Relaxed structures from a DFT study of the aqueous cleavage of the Si-C bond of Si(CH2SiH3)2F-CH2SiH3 (a cluster model of SiC or SiCO) by HF2⁻; 3 further explicit waters

They can include metastable forms and fragments. Learned potentials proposed many of the starting structures.

The reactants' complex (3 C, 3 F, 22 H, 3 O and 4 Si atoms, charge -1, singlet), relaxed in B3LYP-D4 in a continuum of water:
35
pbc="F F F"
F -0.32 -2.015 -0.331
Si 0.285 -0.844 0.671
C 0.951 0.477 -0.448
Si 2.36 0.028 -1.595
C -1.154 -0.248 1.679
Si -2.002 -1.479 2.804
C 1.599 -1.665 1.692
Si 2.483 -0.584 2.941
F -3.261 0.918 -0.935
F -2.069 2.86 -0.789
O -2.034 -0.933 -2.412
O -0.433 0.678 -4.063
O -0.2 3.118 -2.67
H 0.114 0.853 -1.06
H 1.281 1.321 0.184
H 3.574 -0.327 -0.813
H 2.012 -1.138 -2.447
H 2.705 1.168 -2.483
H -0.801 0.595 2.3
H -1.905 0.164 0.982
H -3.158 -0.853 3.499
H -1.064 -1.987 3.839
H -2.508 -2.646 2.033
H 2.361 -2.091 1.016
H 1.147 -2.512 2.24
H 3.163 0.552 2.264
H 1.522 -0.024 3.925
H 3.507 -1.364 3.682
H -2.664 1.889 -0.859
H -2.499 -0.27 -1.846
H -1.473 -1.432 -1.796
H -0.335 1.521 -3.569
H -0.971 0.104 -3.472
H 0.656 3.128 -2.218
H -0.868 3.038 -1.946

The products' complex (3 C, 3 F, 22 H, 3 O and 4 Si atoms, charge -1, singlet), relaxed in B3LYP-D4 in a continuum of water:
35
pbc="F F F"
F 1.888 0.318 2.408
Si 1.558 1.075 0.968
C 2.452 0.481 -0.57
Si 1.979 1.415 -2.117
C 0.209 2.382 0.965
Si -0.445 2.832 2.655
C -1.794 -1.048 -1.924
Si -0.503 -1.672 -3.12
F 2.783 2.243 1.342
F 0.298 -0.213 0.733
O -2.187 -0.609 1.671
O 0.584 -2.943 0.496
O -2.068 -3.344 1.397
H 2.249 -0.585 -0.756
H 3.54 0.609 -0.441
H 2.678 0.877 -3.316
H 0.519 1.339 -2.383
H 2.335 2.855 -2
H 0.607 3.312 0.525
H -0.648 2.058 0.352
H -1.036 1.656 3.349
H 0.632 3.373 3.527
H -1.508 3.871 2.565
H -1.578 -0.011 -1.623
H -1.816 -1.673 -1.019
H -0.494 -0.864 -4.369
H -0.776 -3.086 -3.501
H 0.863 -1.619 -2.54
H -2.792 -1.075 -2.39
H -2.22 -0.26 2.575
H -1.282 -0.392 1.352
H -2.181 -2.378 1.577
H -0.315 -3.189 0.804
H 0.578 -1.966 0.541
H -2.111 -3.768 2.267

An intermediate (3 C, 3 F, 22 H, 3 O and 4 Si atoms, charge -1, singlet), relaxed in B3LYP-D4 in a continuum of water:
35
pbc="F F F"
F -3.134 -0.361 0.549
Si -1.428 -0.004 0.375
C -0.902 -1.651 1.135
Si -0.505 -1.582 2.954
C -1.54 0.156 -1.505
Si -0.867 -1.297 -2.458
C -1.546 1.537 1.463
Si -1.819 3.126 0.529
F 2.404 -3.397 0.109
F 0.459 0.409 0.189
O 3.994 0.291 -1.476
O 2.641 -1.021 0.507
O 1.713 1.774 -1.709
H -1.713 -2.386 1.004
H -0.011 -2.047 0.622
H 0.623 -0.656 3.241
H -0.119 -2.919 3.486
H -1.675 -1.118 3.749
H -2.592 0.293 -1.805
H -0.981 1.044 -1.843
H -0.997 -1.095 -3.929
H 0.573 -1.536 -2.177
H -1.599 -2.551 -2.128
H -0.623 1.661 2.052
H -2.385 1.423 2.169
H -0.683 3.435 -0.381
H -3.052 3.067 -0.303
H -1.969 4.289 1.449
H 1.183 1.33 -1.003
H 3.21 -0.616 -0.197
H 4.085 -0.246 -2.278
H 1.779 -0.537 0.431
H 2.485 -2.396 0.265
H 3.217 0.882 -1.648
H 1.775 2.701 -1.434
